Relaxed crystal structures

Mg2InTaO6 (R3), relaxed in r2SCAN:
{"group": "R3", "cell": {"a": 5.235, "c": 14.124}, "sites": [["Mg", "3a", 0, 0, 0], ["Mg", "3a", 0, 0, 0.5001], ["In", "3a", 0, 0, 0.2133], ["Ta", "3a", 0, 0, 0.7067], ["O", "9b", 0.0098, 0.7146, 0.6083], ["O", "9b", 0.027, 0.3426, 0.7695]]}

Ca2LaTaO6 (P21), relaxed in r2SCAN:
{"group": "P2_1", "cell": {"a": 5.666, "b": 5.888, "c": 9.927, "beta": 124.62}, "sites": [["Ca", "2a", 0.7681, 0.948, 0.0073], ["La", "2a", 0.2324, 0.0505, 0.4974], ["Ca", "2a", 0.0094, -0.002, 0.7608], ["Ta", "2a", 0.4895, -0.0021, 0.2404], ["O", "2a", 0.8381, 0.8121, 0.3053], ["O", "2a", 0.1612, 0.1693, 0.2026], ["O", "2a", 0.2462, 0.7731, 0.6795], ["O", "2a", 0.7303, 0.2114, 0.8166], ["O", "2a", 0.3931, 0.0618, 0.0228], ["O", "2a", 0.625, 0.9564, 0.4819]]}
